Relaxed structures: Cmcm HfGe2(010) on Pnma NiSi(001)

6 cells of HfGe2(010) on 5 of NiSi(001), with [10-2] along [120]; the film is strained by +1.8% and −1.4% in the plane and −0.1% along its normal. The learned potential PET-MAD placed the film on the substrate, for up to three pairs of terminations. DFT then relaxed up to 6 Å on each side of the interface, with the rest of the substrate held and the rest of the film rigid, and the same atoms of each slab alone.

The interface (48 Ge, 24 Hf, 50 Ni and 50 Si atoms), relaxed in r2SCAN+rVV10:
172
Lattice="-6.657 5.109 0 -3.3285 -10.218 0 0 0 40.32" pbc="T T F"
Si -4.159 -9.282 6.676
Si -7.488 -4.173 6.676
Si -4.159 -4.173 6.676
Si -7.488 0.936 6.676
Si -4.159 0.936 6.676
Ni -5.825 -7.796 7.093
Ni -9.154 -2.687 7.093
Ni -5.825 -2.687 7.093
Ni -2.497 -2.687 7.093
Ni -5.825 2.421 7.093
Ni -9.153 -5.196 7.755
Ni -5.824 -5.196 7.755
Ni -2.496 -5.196 7.755
Ni -5.824 -0.087 7.755
Ni -2.496 -0.087 7.755
Si -7.489 -6.755 8.231
Si -4.161 -6.755 8.231
Si -7.489 -1.646 8.231
Si -4.161 -1.646 8.231
Si -0.832 -1.646 8.231
Si -9.153 -3.497 9.248
Si -5.825 -3.497 9.248
Si -2.496 -3.497 9.248
Si -5.825 1.612 9.248
Si -2.496 1.612 9.248
Ni -7.49 -5.085 9.803
Ni -4.161 -5.085 9.803
Ni -7.49 0.024 9.803
Ni -4.161 0.024 9.803
Ni -0.833 0.024 9.803
Ni -4.161 -7.619 10.463
Ni -7.489 -2.51 10.463
Ni -4.161 -2.51 10.463
Ni -0.832 -2.51 10.463
Ni -4.161 2.599 10.463
Si -5.824 -6.025 11.06
Si -2.496 -6.025 11.06
Si -5.824 -0.916 11.06
Si -2.496 -0.916 11.06
Si -5.824 4.193 11.06
Si -4.161 -9.304 11.975
Si -7.489 -4.195 11.975
Si -4.161 -4.195 11.975
Si -7.489 0.914 11.975
Si -4.161 0.914 11.975
Ni -5.825 -7.705 12.563
Ni -9.153 -2.595 12.563
Ni -5.825 -2.595 12.563
Ni -2.496 -2.595 12.563
Ni -5.825 2.513 12.563
Ni -9.153 -5.15 13.246
Ni -5.825 -5.15 13.246
Ni -2.496 -5.15 13.246
Ni -5.825 -0.041 13.246
Ni -2.496 -0.041 13.246
Si -7.489 -6.749 13.835
Si -4.161 -6.749 13.835
Si -7.489 -1.64 13.835
Si -4.161 -1.64 13.835
Si -0.832 -1.64 13.835
Si -2.47 -3.478 14.723
Si -5.833 1.638 14.745
Si -9.198 -3.486 14.768
Si -5.803 -3.496 14.794
Si -2.499 1.663 14.754
Ni -4.117 -5.084 15.349
Ni -7.492 0.009 15.327
Ni -4.112 0.072 15.326
Ni -7.53 -5.068 15.394
Ni -0.914 0.034 15.425
Ni -7.514 -2.551 16.005
Ni -4.059 -2.556 16.004
Ni -0.842 -2.538 16.007
Ni -4.194 2.682 15.994
Ni -4.192 -7.648 16.066
Si -5.758 -0.969 16.497
Si -2.508 -6.138 16.634
Si -5.8 -6.011 16.62
Si -2.543 -0.925 16.741
Si -5.913 4.228 16.673
Si -7.372 0.758 17.5
Si -4.295 1.17 17.535
Si -4.002 -4.258 17.59
Si -7.622 -4.157 17.613
Si -4.346 -9.325 17.715
Ni -5.719 -2.763 17.829
Ni -2.271 -2.758 18.109
Ni -6.191 2.581 18.191
Ni -2.77 -7.77 18.337
Ni -5.701 -7.586 18.289
Ni -5.63 -0.151 18.692
Ni -2.362 -5.292 18.798
Ni -5.852 -5.108 18.751
Si -7.364 -1.72 18.766
Ni -9.236 -5.128 18.942
Ni -2.936 0.161 18.907
Si -7.648 -6.719 19.009
Si -4.043 -1.869 19.134
Si -1.194 -1.218 19.344
Si -4.13 -6.446 19.623
Ge -5.881 -3.238 20.37
Ge -7.289 0.308 20.596
Hf -4.598 -9.079 20.935
Ge -3.803 1.777 20.901
Hf -3.212 -3.93 21.016
Hf -6.282 2.802 21.129
Hf -8.275 -2.211 21.156
Hf -6.42 -5.82 21.256
Hf -4.824 -0.626 21.334
Ge -8.855 -4.817 21.725
Ge -2.248 -1.45 21.765
Ge -3.969 -6.496 22.06
Ge -4.893 -4.543 23.223
Ge -1.408 -3.225 23.278
Ge -6.521 -1.44 23.262
Ge -3.096 0.397 23.318
Ge -4.75 3.611 23.392
Ge -3.121 -8.299 23.59
Hf -5.595 -7.358 24.199
Hf -2.31 -5.66 24.182
Hf -7.311 -3.975 24.204
Hf -3.909 -2.21 24.172
Hf -0.639 -0.618 24.163
Hf -5.631 1.109 24.163
Ge -4.791 -9.072 26.314
Ge -3.957 -6.517 26.318
Ge -6.456 -5.667 26.314
Ge -8.95 -4.814 26.318
Ge -3.127 -3.963 26.314
Ge -5.622 -3.111 26.318
Ge -8.12 -2.261 26.314
Ge -2.293 -1.408 26.318
Ge -4.791 -0.558 26.314
Ge -7.286 0.295 26.318
Ge -3.957 1.998 26.318
Ge -6.456 2.849 26.314
Hf -3.126 -8.219 28.468
Hf -8.119 -6.516 28.468
Hf -4.79 -4.813 28.468
Hf -1.462 -3.11 28.468
Hf -6.455 -1.407 28.468
Hf -3.126 0.296 28.468
Ge -5.623 -7.369 29.165
Ge -2.294 -5.666 29.165
Ge -7.287 -3.963 29.165
Ge -3.959 -2.26 29.165
Ge -0.63 -0.557 29.165
Ge -5.623 1.146 29.165
Ge -4.792 -9.074 31.059
Ge -6.456 -5.668 31.059
Ge -3.127 -3.965 31.059
Ge -8.12 -2.262 31.059
Ge -4.792 -0.559 31.059
Ge -6.456 2.847 31.059
Hf -3.959 -6.519 31.42
Hf -8.952 -4.816 31.42
Hf -5.623 -3.113 31.42
Hf -2.295 -1.41 31.42
Hf -7.288 0.292 31.42
Hf -3.959 1.996 31.42
Ge -3.129 -8.214 33.707
Ge -5.626 -7.368 33.715
Ge -8.122 -6.511 33.707
Ge -2.297 -5.665 33.715
Ge -4.793 -4.809 33.707
Ge -7.29 -3.962 33.715
Ge -1.465 -3.105 33.707
Ge -3.961 -2.26 33.715
Ge -6.457 -1.402 33.707
Ge -0.633 -0.556 33.715
Ge -3.129 0.301 33.707
Ge -5.626 1.146 33.715

The strained slab of Cmcm HfGe2(010) alone (48 Ge and 24 Hf atoms), relaxed in r2SCAN+rVV10:
72
Lattice="-6.657 5.109 0 -3.3285 -10.218 0 0 0 25.6" pbc="T T F"
Ge -3.939 -6.499 6.39
Ge -8.932 -4.796 6.395
Ge -5.603 -3.093 6.394
Ge -2.275 -1.39 6.385
Ge -7.268 0.313 6.39
Ge -3.94 2.016 6.39
Hf -4.772 -9.053 6.566
Hf -6.436 -5.647 6.566
Hf -3.107 -3.944 6.565
Hf -8.1 -2.24 6.566
Hf -4.771 -0.538 6.566
Hf -6.436 2.868 6.566
Ge -3.111 -8.192 8.642
Ge -8.104 -6.49 8.642
Ge -4.775 -4.787 8.642
Ge -1.447 -3.083 8.641
Ge -6.439 -1.381 8.642
Ge -3.111 0.322 8.641
Hf -5.607 -7.342 9.453
Hf -2.278 -5.638 9.453
Hf -7.271 -3.936 9.453
Hf -3.943 -2.233 9.453
Hf -0.614 -0.529 9.453
Hf -5.607 1.173 9.453
Ge -4.777 -9.045 11.592
Ge -3.943 -6.489 11.595
Ge -6.441 -5.639 11.592
Ge -8.936 -4.787 11.595
Ge -3.113 -3.936 11.592
Ge -5.607 -3.083 11.595
Ge -8.105 -2.233 11.592
Ge -2.279 -1.381 11.595
Ge -4.777 -0.53 11.592
Ge -7.271 0.323 11.595
Ge -3.943 2.026 11.595
Ge -6.441 2.876 11.592
Hf -3.111 -8.191 13.745
Hf -8.104 -6.489 13.745
Hf -4.776 -4.785 13.745
Hf -1.447 -3.082 13.745
Hf -6.44 -1.379 13.745
Hf -3.111 0.324 13.745
Ge -5.608 -7.341 14.442
Ge -2.28 -5.638 14.442
Ge -7.273 -3.935 14.442
Ge -3.944 -2.232 14.442
Ge -0.616 -0.529 14.442
Ge -5.608 1.174 14.442
Ge -4.777 -9.047 16.336
Ge -6.442 -5.641 16.336
Ge -3.113 -3.938 16.336
Ge -8.106 -2.235 16.336
Ge -4.777 -0.532 16.336
Ge -6.442 2.874 16.336
Hf -3.945 -6.492 16.698
Hf -8.937 -4.789 16.698
Hf -5.609 -3.086 16.698
Hf -2.28 -1.383 16.698
Hf -7.273 0.32 16.698
Hf -3.945 2.023 16.698
Ge -3.114 -8.187 18.984
Ge -5.611 -7.341 18.992
Ge -8.107 -6.484 18.984
Ge -2.283 -5.638 18.992
Ge -4.779 -4.781 18.984
Ge -7.275 -3.935 18.992
Ge -1.45 -3.078 18.984
Ge -3.947 -2.232 18.992
Ge -6.443 -1.375 18.984
Ge -0.618 -0.529 18.992
Ge -3.114 0.328 18.984
Ge -5.611 1.174 18.992

The interface (48 Ge, 24 Hf, 50 Ni and 50 Si atoms), relaxed in r2SCAN+rVV10:
172
Lattice="-6.657 5.109 0 -3.3285 -10.218 0 0 0 40.32" pbc="T T F"
Si -4.159 -9.282 6.677
Si -7.488 -4.173 6.677
Si -4.159 -4.173 6.677
Si -7.488 0.936 6.677
Si -4.159 0.936 6.677
Ni -5.825 -7.796 7.094
Ni -9.154 -2.687 7.094
Ni -5.825 -2.687 7.094
Ni -2.497 -2.687 7.094
Ni -5.825 2.421 7.094
Ni -9.153 -5.196 7.756
Ni -5.824 -5.196 7.756
Ni -2.496 -5.196 7.756
Ni -5.824 -0.087 7.756
Ni -2.496 -0.087 7.756
Si -7.489 -6.755 8.232
Si -4.161 -6.755 8.232
Si -7.489 -1.646 8.232
Si -4.161 -1.646 8.232
Si -0.832 -1.646 8.232
Si -9.153 -3.497 9.249
Si -5.825 -3.497 9.249
Si -2.496 -3.497 9.249
Si -5.825 1.612 9.249
Si -2.496 1.612 9.249
Ni -7.49 -5.085 9.804
Ni -4.161 -5.085 9.804
Ni -7.49 0.024 9.804
Ni -4.161 0.024 9.804
Ni -0.833 0.024 9.804
Ni -4.161 -7.619 10.464
Ni -7.489 -2.51 10.464
Ni -4.161 -2.51 10.464
Ni -0.832 -2.51 10.464
Ni -4.161 2.599 10.464
Si -5.824 -6.025 11.061
Si -2.496 -6.025 11.061
Si -5.824 -0.916 11.061
Si -2.496 -0.916 11.061
Si -5.824 4.193 11.061
Si -4.161 -9.304 11.976
Si -7.489 -4.195 11.976
Si -4.161 -4.195 11.976
Si -7.489 0.914 11.976
Si -4.161 0.914 11.976
Ni -5.825 -7.705 12.564
Ni -9.153 -2.595 12.564
Ni -5.825 -2.595 12.564
Ni -2.496 -2.595 12.564
Ni -5.825 2.513 12.564
Ni -9.153 -5.15 13.247
Ni -5.825 -5.15 13.247
Ni -2.496 -5.15 13.247
Ni -5.825 -0.041 13.247
Ni -2.496 -0.041 13.247
Si -7.489 -6.749 13.835
Si -4.161 -6.749 13.835
Si -7.489 -1.64 13.835
Si -4.161 -1.64 13.835
Si -0.832 -1.64 13.835
Si -2.477 -3.497 14.747
Si -5.816 1.638 14.734
Si -9.181 -3.481 14.767
Si -5.8 -3.463 14.769
Si -2.511 1.661 14.757
Ni -7.46 0.022 15.347
Ni -4.139 0.056 15.337
Ni -7.455 -5.07 15.376
Ni -4.2 -5.104 15.443
Ni -0.874 0.052 15.397
Ni -4.082 -2.581 15.997
Ni -7.515 -2.517 15.962
Ni -7.47 2.57 15.955
Ni -4.193 2.615 16.022
Ni -4.2 -7.634 16.054
Si -5.759 -0.987 16.545
Si -2.484 -6.037 16.633
Si -2.52 -0.949 16.627
Si -5.835 4.271 16.611
Si -5.862 -6.054 16.722
Si -7.333 0.77 17.536
Si -7.577 -4.076 17.555
Si -4.258 1.033 17.582
Si -4.245 -9.341 17.662
Si -4.072 -4.21 17.723
Ni -5.787 -2.734 17.893
Ni -2.221 -2.684 18.02
Ni -6.061 2.568 18.006
Ni -2.647 -7.682 18.148
Ni -5.763 -7.721 18.315
Ni -5.617 -0.279 18.781
Ni -2.805 -0.159 18.84
Ni -6.147 -5.214 18.911
Ni -2.277 -5.225 18.86
Ni -9.098 -5.019 18.895
Si -4.075 -2.055 19.179
Si -7.341 -1.784 19.181
Si -0.887 -1.317 19.229
Si -4.388 3.303 19.224
Si -4.183 -6.369 19.273
Ge -2.433 1.784 20.815
Ge -3.322 -9.216 21.112
Ge -1.771 -4.114 21.094
Ge -7.574 -4.972 21.171
Ge -5.853 0.142 21.166
Ge -2.579 -6.575 21.318
Ge -3.296 -0.564 21.313
Ge -5.118 -5.615 21.351
Ge -4.182 -3.152 21.352
Ge -6.741 -2.462 21.398
Ge -4.936 2.588 21.434
Ge -0.84 -1.631 21.529
Hf -6.663 -6.628 23.428
Hf -8.385 -3.307 23.448
Hf -5.038 -1.49 23.435
Hf -6.676 1.763 23.442
Hf -3.388 -4.894 23.474
Hf -1.621 0.137 23.474
Ge -4.187 -7.5 24.029
Ge -2.516 -2.391 24.124
Ge -7.568 -0.728 24.101
Ge -4.128 1.018 24.098
Ge -5.83 4.368 24.147
Ge -5.877 -4.072 24.153
Ge -3.357 -9.217 25.907
Ge -5.021 -5.811 25.907
Ge -1.692 -4.108 25.907
Ge -6.685 -2.405 25.907
Ge -3.357 -0.702 25.907
Ge -5.021 2.704 25.907
Hf -2.524 -6.663 26.603
Hf -7.517 -4.96 26.603
Hf -4.188 -3.257 26.603
Hf -0.86 -1.554 26.603
Hf -5.853 0.149 26.603
Hf -2.524 1.852 26.603
Ge -4.189 -7.516 28.756
Ge -6.688 -6.665 28.753
Ge -3.359 -4.963 28.753
Ge -5.854 -4.11 28.756
Ge -8.352 -3.259 28.753
Ge -2.525 -2.407 28.756
Ge -5.024 -1.556 28.753
Ge -7.518 -0.704 28.756
Ge -1.695 0.147 28.753
Ge -4.189 0.999 28.756
Ge -6.688 1.849 28.753
Ge -5.854 4.405 28.756
Hf -3.358 -9.218 30.893
Hf -5.022 -5.812 30.893
Hf -1.693 -4.109 30.893
Hf -6.686 -2.406 30.893
Hf -3.358 -0.703 30.893
Hf -5.022 2.703 30.893
Ge -2.525 -6.663 31.598
Ge -7.518 -4.96 31.598
Ge -4.189 -3.257 31.598
Ge -0.861 -1.554 31.598
Ge -5.854 0.149 31.598
Ge -2.525 1.852 31.598
Hf -4.188 -7.517 33.584
Hf -5.852 -4.111 33.584
Hf -2.523 -2.408 33.584
Hf -7.516 -0.705 33.584
Hf -4.188 0.998 33.584
Hf -5.852 4.404 33.584
Ge -6.683 -6.665 33.736
Ge -3.354 -4.961 33.736
Ge -8.347 -3.259 33.736
Ge -5.019 -1.555 33.736
Ge -1.69 0.148 33.736
Ge -6.683 1.85 33.736

The strained slab of Cmcm HfGe2(010) alone (48 Ge and 24 Hf atoms), relaxed in r2SCAN+rVV10:
72
Lattice="-6.657 5.109 0 -3.3285 -10.218 0 0 0 25.6" pbc="T T F"
Ge -2.514 -6.64 6.506
Ge -7.505 -4.934 6.503
Ge -4.177 -3.233 6.504
Ge -0.848 -1.53 6.501
Ge -5.843 0.172 6.502
Ge -2.511 1.877 6.502
Ge -3.344 -9.194 6.556
Ge -5.009 -5.788 6.553
Ge -1.68 -4.086 6.555
Ge -6.675 -2.382 6.553
Ge -3.346 -0.679 6.555
Ge -5.008 2.726 6.554
Hf -6.673 -6.639 8.85
Hf -3.345 -4.936 8.851
Hf -8.338 -3.233 8.851
Hf -5.01 -1.53 8.851
Hf -1.681 0.173 8.851
Hf -6.674 1.876 8.85
Ge -4.177 -7.49 9.276
Ge -5.842 -4.084 9.275
Ge -2.513 -2.381 9.275
Ge -7.506 -0.678 9.275
Ge -4.177 1.025 9.275
Ge -5.842 4.431 9.275
Ge -3.345 -9.194 11.162
Ge -5.009 -5.788 11.162
Ge -1.681 -4.085 11.162
Ge -6.673 -2.382 11.162
Ge -3.345 -0.679 11.162
Ge -5.009 2.727 11.162
Hf -2.512 -6.639 11.858
Hf -7.505 -4.936 11.858
Hf -4.177 -3.233 11.858
Hf -0.848 -1.53 11.858
Hf -5.841 0.173 11.858
Hf -2.512 1.876 11.858
Ge -4.178 -7.492 14.011
Ge -6.676 -6.642 14.008
Ge -3.348 -4.939 14.008
Ge -5.842 -4.086 14.011
Ge -8.34 -3.236 14.008
Ge -2.513 -2.383 14.011
Ge -5.012 -1.533 14.008
Ge -7.506 -0.68 14.011
Ge -1.683 0.17 14.008
Ge -4.178 1.023 14.011
Ge -6.676 1.873 14.008
Ge -5.842 4.429 14.011
Hf -3.346 -9.194 16.148
Hf -5.01 -5.788 16.148
Hf -1.681 -4.085 16.148
Hf -6.674 -2.382 16.148
Hf -3.346 -0.679 16.148
Hf -5.01 2.727 16.148
Ge -2.513 -6.639 16.853
Ge -7.506 -4.936 16.853
Ge -4.178 -3.233 16.853
Ge -0.849 -1.53 16.853
Ge -5.842 0.173 16.853
Ge -2.513 1.876 16.853
Hf -4.176 -7.493 18.839
Hf -5.84 -4.087 18.839
Hf -2.511 -2.384 18.839
Hf -7.504 -0.681 18.839
Hf -4.176 1.022 18.839
Hf -5.84 4.428 18.839
Ge -6.671 -6.641 18.991
Ge -3.342 -4.938 18.991
Ge -8.335 -3.235 18.991
Ge -5.007 -1.532 18.991
Ge -1.678 0.171 18.991
Ge -6.671 1.874 18.991
